Relaxed structures from a DFT study of Ir on C's site in C (Fd-3m)

They can include metastable forms and reference structures, such as a clean host or a free molecule. Learned potentials proposed many of the starting structures, and made any amorphous part.

A periodic cell (C255Ir, charge +1), relaxed in DD-r2SCAN (17.3% exact exchange):
256
Lattice="-7.0913 7.0913 7.0913 7.0913 -7.0913 7.0913 7.0913 7.0913 -7.0913" pbc="T T T"
C 6.2 6.203 -6.199
C 7.085 5.321 -5.317
C 5.316 7.091 -5.314
C 6.201 4.432 -4.431
C 4.431 6.205 -4.429
C 3.548 3.546 -3.544
C 7.086 3.546 -3.546
C 5.317 5.318 -3.545
C 3.549 7.095 -3.544
C 2.666 2.662 -2.656
C 4.433 4.432 -2.659
C 7.971 4.434 -2.662
C 2.668 6.215 -2.658
C 6.203 6.205 -2.661
C 4.433 7.979 -2.66
C 3.548 1.774 -1.772
C 7.086 1.772 -1.772
C 5.318 3.541 -1.777
C 8.857 3.546 -1.772
C 1.79 3.555 -1.763
C 3.55 5.321 -1.773
C 7.09 5.315 -1.778
C 1.775 7.096 -1.773
C 5.318 7.091 -1.776
C 3.544 8.865 -1.776
C 10.587 1.758 -1.724
C 2.663 0.89 -0.884
C 6.201 0.887 -0.886
C 4.433 2.659 -0.886
C 7.971 2.656 -0.884
C 2.668 4.437 -0.88
C 6.204 4.422 -0.896
C 0.891 6.215 -0.88
C 4.434 6.203 -0.891
C 2.656 7.981 -0.891
C 9.712 0.878 -0.849
C 0.923 2.667 -0.849
C -0.001 -0.001 0.006
C 3.545 0.005 -0.003
C 7.085 0 0.003
C 10.627 -0.009 0.019
C 1.79 1.776 0.018
C 5.317 1.773 0
C 8.845 1.77 0.018
C 3.55 3.545 0.003
C 7.09 3.54 -0.003
C 0.008 3.555 0.019
C 1.776 5.322 0.004
C 5.32 5.3 -0.017
C -0.002 7.096 0.003
C 3.544 7.091 -0.005
C 1.754 8.867 -0.017
C 6.212 6.167 0.85
C 2.621 9.758 0.85
C 2.653 -0.876 0.881
C 6.2 -0.881 0.885
C 9.744 -0.892 0.897
C 0.887 0.89 0.892
C 4.431 0.889 0.887
C 7.967 0.886 0.897
C 11.519 0.883 0.895
C -0.885 2.662 0.895
C 2.668 2.66 0.897
C 6.203 2.657 0.887
C 9.747 2.656 0.892
C 0.891 4.437 0.897
C 4.434 4.427 0.885
C 7.982 4.422 0.881
C -0.887 6.215 0.897
C 2.66 6.207 0.889
C 0.88 7.981 0.885
C 4.433 7.979 0.87
C 0.875 11.529 0.881
C 5.332 7.043 1.725
C 3.496 8.878 1.725
C 3.535 -1.755 1.764
C 7.091 -1.767 1.773
C 10.636 -1.776 1.778
C 1.769 0.005 1.774
C 5.316 0.004 1.773
C 8.86 0 1.778
C -0.001 1.774 1.777
C 3.549 1.774 1.778
C 7.086 1.772 1.778
C 10.635 1.772 1.777
C -1.773 3.546 1.777
C 1.775 3.545 1.778
C 5.318 3.542 1.773
C 8.866 3.54 1.774
C -0.002 5.321 1.778
C 3.544 5.313 1.773
C 7.099 5.3 1.764
C -1.773 7.095 1.778
C 1.766 7.091 1.773
C -0.005 8.865 1.773
C -1.775 10.632 1.778
C 1.753 10.646 1.764
C 9.755 -2.657 2.663
C 2.621 -2.622 2.652
C 6.202 -2.642 2.661
C 0.875 -0.877 2.659
C 4.428 -0.878 2.657
C 7.979 -0.881 2.663
C -0.889 0.888 2.661
C 2.658 0.889 2.66
C 6.202 0.888 2.661
C 9.749 0.887 2.662
C -2.659 2.657 2.661
C 0.885 2.659 2.662
C 4.433 2.657 2.661
C 7.977 2.657 2.66
C -0.888 4.432 2.662
C 2.656 4.427 2.663
C 6.207 4.424 2.657
C -2.658 6.205 2.66
C 0.88 6.203 2.663
C 4.433 6.188 2.661
C -0.889 7.979 2.661
C 2.641 7.979 2.661
C -2.659 9.749 2.661
C 0.877 9.753 2.657
C 3.496 -3.497 3.532
C 1.754 -1.755 3.543
C 5.317 -1.762 3.546
C 8.881 -1.755 3.549
C -0.005 0.004 3.545
C 3.544 0.004 3.545
C 7.091 0.004 3.547
C -1.774 1.773 3.546
C 1.772 1.773 3.546
C 5.317 1.773 3.546
C 8.863 1.773 3.546
C -3.542 3.541 3.545
C -0.005 3.541 3.547
C 3.544 3.542 3.547
C 7.091 3.542 3.545
C -1.774 5.318 3.546
C 1.754 5.3 3.549
C 5.317 5.307 3.546
C -3.543 7.091 3.545
C -0.005 7.091 3.547
C -1.774 8.864 3.546
C 1.761 8.864 3.546
C 7.139 -3.497 3.56
C 3.496 7.043 3.56
C 4.433 -2.642 4.431
C 8.014 -2.622 4.441
C 2.656 -0.881 4.429
C 6.207 -0.878 4.435
C 0.885 0.887 4.43
C 4.433 0.888 4.431
C 7.977 0.889 4.432
C -0.889 2.657 4.431
C 2.658 2.657 4.432
C 6.202 2.657 4.431
C 9.749 2.659 4.43
C -2.66 4.432 4.43
C 0.875 4.422 4.433
C 4.428 4.424 4.435
C 7.979 4.427 4.429
C -4.428 6.203 4.429
C -0.89 6.205 4.432
C 2.621 6.167 4.441
C 6.202 6.188 4.431
C -2.659 7.979 4.431
C 0.877 7.975 4.435
C -0.889 9.749 4.431
C 2.641 9.749 4.431
C 6.368 -4.268 4.597
C 4.267 7.813 4.597
C 3.544 -1.767 5.319
C 7.099 -1.755 5.328
C 1.775 0 5.314
C 5.318 0.004 5.319
C 0 1.772 5.315
C 3.549 1.772 5.315
C 7.086 1.774 5.315
C -1.775 3.546 5.315
C 1.769 3.54 5.318
C 5.316 3.542 5.319
C 8.86 3.545 5.314
C -3.546 5.321 5.314
C -0.006 5.315 5.318
C 3.535 5.3 5.328
C 7.091 5.313 5.319
C -5.314 7.091 5.319
C -1.775 7.095 5.315
C 1.753 7.082 5.328
C 7.139 -5.304 5.367
C 5.332 -3.497 5.367
C 5.303 7.043 5.367
C 6.202 -6.203 6.222
C 4.433 -4.434 6.222
C 2.66 -2.662 6.203
C 6.212 -2.622 6.243
C 0.891 -0.892 6.195
C 4.434 -0.881 6.207
C -0.885 0.883 6.197
C 2.668 0.886 6.195
C 6.203 0.889 6.205
C -2.663 2.662 6.197
C 0.887 2.656 6.2
C 4.431 2.657 6.205
C 7.967 2.66 6.195
C -4.439 4.437 6.195
C -0.891 4.434 6.2
C 2.653 4.422 6.211
C 6.2 4.427 6.207
C -2.661 6.215 6.195
C 0.875 6.199 6.211
C 4.423 6.167 6.243
C 5.317 -5.319 7.103
C 3.544 -3.545 7.097
C 1.776 -1.777 7.088
C 5.32 -1.755 7.11
C 0.008 -0.009 7.073
C 3.55 0 7.089
C -1.774 1.773 7.081
C 1.79 1.77 7.074
C 5.317 1.773 7.092
C -0.001 3.546 7.086
C 3.545 3.54 7.095
C 7.085 3.545 7.089
C -3.556 3.555 7.073
C -5.324 5.322 7.088
C -1.777 5.336 7.074
C 1.768 5.314 7.096
C 5.314 5.3 7.11
C 0.923 0.878 7.941
C -2.668 4.469 7.941
C 4.434 -2.657 7.983
C 2.668 -0.892 7.973
C 4.433 0.887 7.978
C -0.889 2.658 7.961
C 2.663 2.656 7.976
C 6.201 2.659 7.978
C 0.883 4.43 7.98
C 4.43 4.422 7.988
C 0.047 1.758 8.816
C -1.788 3.594 8.816
C 3.55 -1.776 8.865
C 1.79 -0.009 8.855
C 3.548 1.772 8.864
C 1.777 3.546 8.864
C -0.723 0.722 9.587
C -2.824 2.823 9.587
C 0.923 -0.924 9.743
C 2.666 0.883 9.748
C 2.668 -2.669 9.75
C 0.902 2.657 9.752
C 1.79 -1.791 10.634
C 0.047 -0.049 10.623
Ir -1.774 1.773 10.637
C 1.783 1.773 10.637
C 0.902 0.888 11.522
C 0.883 -0.884 13.294

A periodic cell (C255Ir, net moment 1 μB), relaxed in DD-r2SCAN (17.3% exact exchange):
256
Lattice="-7.0913 7.0913 7.0913 7.0913 -7.0913 7.0913 7.0913 7.0913 -7.0913" pbc="T T T"
C 6.2 6.202 -6.198
C 7.083 5.323 -5.317
C 5.316 7.091 -5.314
C 6.201 4.432 -4.43
C 4.431 6.204 -4.429
C 3.548 3.545 -3.543
C 7.086 3.547 -3.546
C 5.317 5.318 -3.544
C 3.548 7.095 -3.544
C 2.665 2.661 -2.655
C 4.433 4.432 -2.659
C 7.97 4.436 -2.661
C 2.667 6.213 -2.659
C 6.202 6.206 -2.66
C 4.432 7.979 -2.66
C 3.548 1.774 -1.772
C 7.088 1.772 -1.772
C 5.319 3.542 -1.776
C 8.859 3.545 -1.772
C 1.789 3.552 -1.762
C 3.549 5.321 -1.772
C 7.089 5.316 -1.776
C 1.774 7.095 -1.774
C 5.318 7.091 -1.774
C 3.543 8.865 -1.776
C 10.6 1.752 -1.727
C 2.664 0.89 -0.883
C 6.203 0.888 -0.887
C 9.719 0.88 -0.853
C 4.434 2.659 -0.886
C 7.973 2.657 -0.884
C 2.668 4.436 -0.88
C 6.204 4.423 -0.894
C 0.89 6.212 -0.881
C 4.433 6.203 -0.89
C 2.654 7.98 -0.892
C 0.924 2.661 -0.847
C -0.001 -0.001 0.007
C 3.545 0.008 -0.004
C 7.087 0.001 0.003
C 10.629 -0.01 0.017
C 1.792 1.776 0.02
C 5.318 1.773 0
C 8.848 1.769 0.016
C 3.55 3.545 0.004
C 7.09 3.541 -0.002
C 0.009 3.552 0.017
C 1.776 5.322 0.005
C 5.321 5.302 -0.014
C -0.003 7.095 0.003
C 3.545 7.091 -0.004
C 1.744 8.868 -0.027
C 2.606 9.755 0.835
C 2.652 -0.873 0.881
C 6.201 -0.88 0.883
C 9.745 -0.892 0.896
C 0.888 0.89 0.893
C 4.432 0.889 0.887
C 7.969 0.886 0.896
C 11.521 0.883 0.894
C -0.884 2.661 0.894
C 2.669 2.659 0.898
C 6.204 2.657 0.887
C 9.748 2.656 0.891
C 0.891 4.436 0.896
C 4.434 4.428 0.886
C 7.982 4.422 0.883
C -0.887 6.213 0.896
C 2.661 6.207 0.89
C 6.21 6.172 0.856
C 0.879 7.98 0.883
C 4.431 7.981 0.874
C 0.872 11.53 0.881
C 5.338 7.046 1.738
C 3.48 8.885 1.709
C 7.09 -1.769 1.774
C 10.636 -1.777 1.779
C 3.533 -1.749 1.761
C 1.767 0.008 1.774
C 5.317 0.004 1.772
C 8.861 0 1.778
C -0.001 1.774 1.777
C 3.55 1.774 1.779
C 7.087 1.771 1.777
C 10.636 1.771 1.776
C -1.772 3.545 1.776
C 1.776 3.545 1.779
C 5.319 3.542 1.773
C 8.867 3.54 1.774
C -0.001 5.321 1.778
C 3.546 5.314 1.775
C 7.101 5.301 1.767
C -1.773 7.095 1.777
C 1.768 7.091 1.774
C -0.005 8.865 1.772
C -1.776 10.632 1.779
C 1.747 10.649 1.761
C 9.754 -2.658 2.663
C 2.606 -2.607 2.655
C 6.201 -2.646 2.659
C 0.87 -0.871 2.66
C 4.427 -0.878 2.656
C 7.979 -0.883 2.662
C -0.891 0.89 2.662
C 2.658 0.889 2.661
C 6.202 0.887 2.661
C 9.75 0.886 2.662
C -2.658 2.657 2.661
C 0.886 2.659 2.662
C 4.433 2.658 2.662
C 7.977 2.656 2.66
C -0.887 4.432 2.662
C 2.657 4.428 2.663
C 6.207 4.425 2.658
C -2.658 6.204 2.66
C 0.881 6.203 2.662
C 4.435 6.189 2.664
C -0.889 7.979 2.661
C 2.645 7.981 2.66
C -2.659 9.748 2.662
C 0.877 9.754 2.656
C 3.48 -3.481 3.525
C 5.316 -1.765 3.545
C 8.879 -1.758 3.55
C 1.744 -1.745 3.542
C -0.009 0.008 3.546
C 3.543 0.004 3.545
C 7.09 0.002 3.547
C -1.775 1.773 3.546
C 1.772 1.773 3.547
C 5.317 1.773 3.546
C 8.863 1.772 3.545
C -3.542 3.54 3.544
C -0.005 3.542 3.547
C 3.545 3.542 3.548
C 7.091 3.542 3.545
C -1.773 5.318 3.545
C 1.757 5.302 3.55
C 5.32 5.308 3.549
C -3.543 7.091 3.545
C -0.003 7.091 3.547
C -1.774 8.865 3.546
C 1.764 8.865 3.545
Ir 5.245 8.936 3.474
C 7.136 -3.51 3.567
C 3.509 7.046 3.567
C 4.431 -2.646 4.43
C 8.01 -2.629 4.439
C 2.654 -0.88 4.43
C 6.206 -0.882 4.435
C 0.884 0.888 4.432
C 4.432 0.888 4.431
C 7.975 0.887 4.431
C -0.889 2.658 4.431
C 2.658 2.657 4.433
C 6.2 2.657 4.429
C 9.749 2.658 4.43
C -2.659 4.432 4.43
C 0.877 4.423 4.433
C 4.429 4.425 4.436
C 7.979 4.426 4.429
C -4.427 6.202 4.429
C -0.889 6.206 4.431
C 2.627 6.172 4.439
C 6.206 6.189 4.435
C -2.658 7.981 4.429
C 0.881 7.976 4.435
C -0.889 9.749 4.431
C 2.645 9.751 4.43
C 6.361 -4.313 4.59
C 4.312 7.82 4.59
C 3.545 -1.769 5.319
C 7.098 -1.759 5.327
C 1.774 0.001 5.316
C 5.318 0.002 5.319
C -0.001 1.772 5.317
C 3.548 1.771 5.316
C 7.082 1.773 5.311
C -1.775 3.547 5.315
C 1.769 3.541 5.319
C 5.316 3.542 5.32
C 8.858 3.545 5.311
C -3.546 5.323 5.311
C -0.004 5.316 5.317
C 3.538 5.301 5.329
C 7.091 5.312 5.32
C -5.313 7.091 5.32
C -1.775 7.099 5.311
C 1.758 7.083 5.327
C 7.139 -5.308 5.368
C 5.338 -3.51 5.364
C 5.307 7.042 5.368
C 6.206 -6.207 6.221
C 4.435 -4.436 6.221
C 2.661 -2.662 6.203
C 6.21 -2.629 6.239
C 0.89 -0.891 6.198
C 4.433 -0.883 6.207
C -0.886 0.884 6.201
C 2.667 0.886 6.197
C 6.202 0.887 6.204
C -2.664 2.663 6.197
C 0.887 2.657 6.202
C 4.431 2.656 6.206
C 7.961 2.658 6.19
C -4.439 4.438 6.192
C -0.89 4.436 6.199
C 2.654 4.422 6.211
C 6.2 4.426 6.208
C -2.66 6.22 6.19
C 0.878 6.2 6.21
C 4.429 6.166 6.244
C 5.32 -5.321 7.102
C 3.546 -3.547 7.096
C 1.776 -1.777 7.089
C 5.321 -1.758 7.108
C 0.007 -0.008 7.078
C 3.549 0 7.089
C -1.775 1.774 7.084
C 1.788 1.769 7.077
C 5.317 1.772 7.092
C -0.001 3.545 7.088
C 3.545 3.54 7.096
C 7.083 3.545 7.087
C -3.559 3.557 7.068
C -5.324 5.323 7.087
C -1.778 5.346 7.064
C 1.769 5.314 7.096
C 5.314 5.298 7.112
C 0.918 0.88 7.947
C -2.665 4.484 7.926
C 4.434 -2.658 7.983
C 2.668 -0.892 7.974
C 4.433 0.886 7.979
C -0.891 2.659 7.965
C 2.662 2.656 7.977
C 6.201 2.658 7.978
C 0.883 4.429 7.981
C 4.431 4.421 7.99
C 0.044 1.752 8.829
C -1.795 3.61 8.8
C 3.55 -1.777 8.865
C 1.789 -0.01 8.858
C 3.548 1.771 8.865
C 1.776 3.544 8.866
C -2.903 2.903 9.508
C -0.73 0.728 9.632
C 0.924 -0.925 9.749
C 2.665 0.883 9.749
C 2.669 -2.671 9.751
C 0.901 2.655 9.755
C 1.792 -1.793 10.634
C 0.048 -0.049 10.627
C 1.782 1.77 10.64
C 0.901 0.884 11.526
C 0.884 -0.885 13.295

A periodic cell (C255Ir, charge -1), relaxed in DD-r2SCAN (17.3% exact exchange):
256
Lattice="-7.0913 7.0913 7.0913 7.0913 -7.0913 7.0913 7.0913 7.0913 -7.0913" pbc="T T T"
C 6.211 6.198 -6.195
C 7.093 5.315 -5.313
C 5.318 7.09 -5.317
C 6.201 4.43 -4.43
C 4.431 6.205 -4.431
C 3.546 3.545 -3.545
C 7.082 3.552 -3.544
C 5.314 5.321 -3.546
C 3.545 7.092 -3.545
C 5.316 8.864 -3.545
C 6.2 2.66 -2.659
C 4.43 4.432 -2.66
C 7.939 4.469 -2.656
C 2.662 6.207 -2.66
C 6.193 6.216 -2.659
C 4.43 7.979 -2.659
C 2.664 9.745 -2.657
C 9.676 2.732 -2.643
C 7.082 1.776 -1.769
C 1.775 3.546 -1.776
C 5.314 3.546 -1.774
C 8.804 3.605 -1.776
C 3.544 5.318 -1.775
C 7.07 5.339 -1.775
C 1.773 7.091 -1.774
C 5.312 7.096 -1.775
C 3.547 8.862 -1.774
C 1.783 10.625 -1.773
C 10.323 2.086 -1.46
C 6.2 0.886 -0.885
C 0.889 2.656 -0.889
C 4.429 2.654 -0.891
C 7.95 2.67 -0.875
C 2.658 4.428 -0.892
C 6.195 4.437 -0.887
C 4.429 6.204 -0.89
C 2.659 7.976 -0.889
C 0.89 9.744 -0.886
C 9.677 0.902 -0.813
C 0.028 -0.005 0.025
C 3.546 0 0
C 7.082 0.001 0.007
C 10.633 0 0.009
C 1.775 1.769 0.001
C 5.314 1.771 0.001
C 3.545 3.534 -0.011
C 7.077 3.55 0.005
C 1.769 5.313 -0.008
C 5.314 5.315 -0.006
C 3.544 7.088 -0.006
C 1.772 8.861 -0.003
C 0.004 10.628 0.003
C 8.804 1.769 0.059
C 2.662 -0.886 0.888
C 6.201 -0.885 0.885
C 9.75 -0.888 0.892
C 0.9 0.883 0.899
C 4.43 0.885 0.887
C 7.939 0.889 0.924
C 11.521 0.888 0.89
C -0.886 2.658 0.892
C 2.658 2.653 0.882
C 6.195 2.658 0.892
C 9.738 2.67 0.913
C 0.883 4.428 0.883
C 4.427 4.412 0.867
C 7.973 4.435 0.89
C 2.654 6.194 0.872
C 6.205 6.203 0.879
C 0.873 7.974 0.873
C 4.435 7.974 0.878
C -0.888 9.746 0.888
C 2.661 9.747 0.883
C 0.889 11.519 0.889
C 3.547 5.281 1.736
C 1.747 7.086 1.744
C 3.546 -1.769 1.77
C 7.093 -1.768 1.77
C 10.637 -1.776 1.777
C 1.779 0.001 1.779
C 5.314 0 1.775
C 8.857 0.001 1.781
C 0.002 1.772 1.777
C 3.544 1.77 1.773
C 7.07 1.77 1.794
C 10.633 1.776 1.781
C 1.769 3.537 1.768
C 5.314 3.539 1.77
C -1.775 3.552 1.781
C 8.858 3.55 1.787
C -0.006 5.315 1.77
C 7.09 5.318 1.773
C -1.774 7.094 1.775
C 5.323 7.085 1.757
C -0.005 8.863 1.77
C 3.55 8.858 1.759
C -1.775 10.629 1.779
C 1.774 10.634 1.774
C 2.654 4.417 2.649
C 4.425 6.156 2.611
C 2.634 7.952 2.617
C 2.659 -2.655 2.659
C 6.211 -2.65 2.653
C 9.754 -2.658 2.66
C 0.887 -0.884 2.661
C 4.431 -0.886 2.66
C 7.978 -0.885 2.662
C -0.888 0.887 2.66
C 2.662 0.885 2.662
C 6.193 0.887 2.671
C 9.748 0.886 2.663
C -2.66 2.66 2.663
C 0.884 2.655 2.66
C 4.429 2.655 2.659
C 7.971 2.658 2.668
C -0.889 4.43 2.662
C 6.205 4.424 2.658
C -2.661 6.216 2.671
C 0.876 6.198 2.653
C -0.888 7.978 2.66
C -2.659 9.747 2.662
C 0.881 9.749 2.659
C 3.466 6.948 3.403
C 3.541 -3.537 3.546
C 7.12 -3.521 3.541
C 1.765 -1.765 3.547
C 5.318 -1.772 3.545
C 8.87 -1.767 3.547
C -0.003 0.003 3.546
C 3.545 0.001 3.547
C 7.088 -0.001 3.549
C 1.773 1.771 3.546
C 8.863 1.771 3.549
C -3.545 3.546 3.549
C -0.007 3.538 3.547
C 3.544 3.539 3.543
C 7.093 3.539 3.55
C -1.774 5.321 3.549
C 1.747 5.289 3.541
C 5.323 5.302 3.54
C -0.002 7.09 3.545
C -1.775 8.864 3.547
C 1.763 8.867 3.546
C 5.312 1.77 3.551
C -3.544 7.096 3.551
C 4.43 -2.656 4.434
C 7.991 -2.647 4.429
C 2.657 -0.883 4.433
C 6.203 -0.886 4.433
C 0.885 0.887 4.431
C 4.43 0.886 4.434
C 7.976 0.885 4.434
C -0.89 2.656 4.431
C 2.659 2.656 4.431
C 6.204 2.655 4.434
C -2.659 4.432 4.434
C 0.873 4.418 4.429
C 4.435 4.423 4.429
C 7.997 4.412 4.437
C -4.429 6.204 4.434
C -0.888 6.205 4.433
C 2.634 6.162 4.407
C 6.252 6.156 4.438
C -2.66 7.979 4.434
C 0.882 7.979 4.434
C -4.43 9.75 4.431
Ir 4.289 8.119 4.575
C 5.317 -3.537 5.322
C 3.541 -1.765 5.322
C 7.093 -1.769 5.318
C 1.772 0.003 5.317
C 5.316 0.001 5.318
C -0.001 1.773 5.316
C 3.547 1.771 5.317
C 7.091 1.77 5.319
C -1.774 3.545 5.317
C 1.772 3.542 5.316
C 5.321 3.539 5.319
C -3.544 5.318 5.319
C -0.005 5.315 5.318
C 3.55 5.304 5.313
C 7.127 5.281 5.317
C -5.313 7.088 5.319
C -1.775 7.092 5.318
C 1.763 7.091 5.322
C -3.545 8.862 5.317
C 5.461 6.948 5.398
C 6.205 -2.655 6.204
C 2.647 -2.633 6.216
C 0.88 -0.878 6.204
C 4.431 -0.883 6.206
C 7.976 -0.886 6.201
C -0.887 0.888 6.201
C 2.664 0.888 6.2
C 6.201 0.885 6.202
C -2.658 2.658 6.203
C 0.89 2.659 6.199
C 4.433 2.656 6.205
C -4.427 4.428 6.205
C -0.888 4.433 6.201
C 2.661 4.428 6.202
C 6.214 4.417 6.209
C -6.191 6.194 6.209
C -2.659 6.207 6.202
C 0.881 6.204 6.204
C 4.457 6.162 6.229
C -4.43 7.976 6.205
C 4.415 -4.359 6.278
C 5.317 -5.316 7.101
C 7.089 -3.548 7.089
C 1.767 -1.759 7.097
C 5.316 -1.765 7.098
C 0.002 0.003 7.085
C 3.546 0.003 7.092
C 7.084 0.001 7.084
C -1.77 1.773 7.085
C 1.783 1.772 7.08
C 5.318 1.771 7.091
C -3.543 3.546 7.088
C 0.004 3.548 7.083
C 3.548 3.542 7.092
C -5.311 5.313 7.094
C -1.775 5.324 7.084
C 1.774 5.319 7.089
C 5.322 5.289 7.116
C 3.548 -3.487 7.151
C 4.428 -2.622 8.015
C 2.66 -0.878 7.983
C 6.202 -0.884 7.977
C 0.905 0.89 7.958
C 4.432 0.887 7.978
C -0.877 2.663 7.963
C 2.664 2.659 7.974
C -2.657 4.444 7.964
C 0.889 4.434 7.974
C 4.435 4.418 7.99
C 0.036 1.77 8.828
C -1.769 3.57 8.835
C 3.547 -1.753 8.885
C 1.778 0.003 8.861
C 3.547 1.773 8.864
C 1.78 3.548 8.86
C 0.893 -0.888 9.749
C -0.839 0.892 9.703
C -2.635 2.683 9.709
C 0.901 2.663 9.741
C 2.66 -2.654 9.76
C 2.662 0.888 9.751
C -1.631 1.851 10.494
C 1.778 -1.776 10.641
C 0.015 -0.006 10.632
C 1.778 1.773 10.634
C 0.895 0.882 11.52
C -0.845 2.683 11.498
C 0.013 1.767 12.404
C -0.845 0.861 13.32
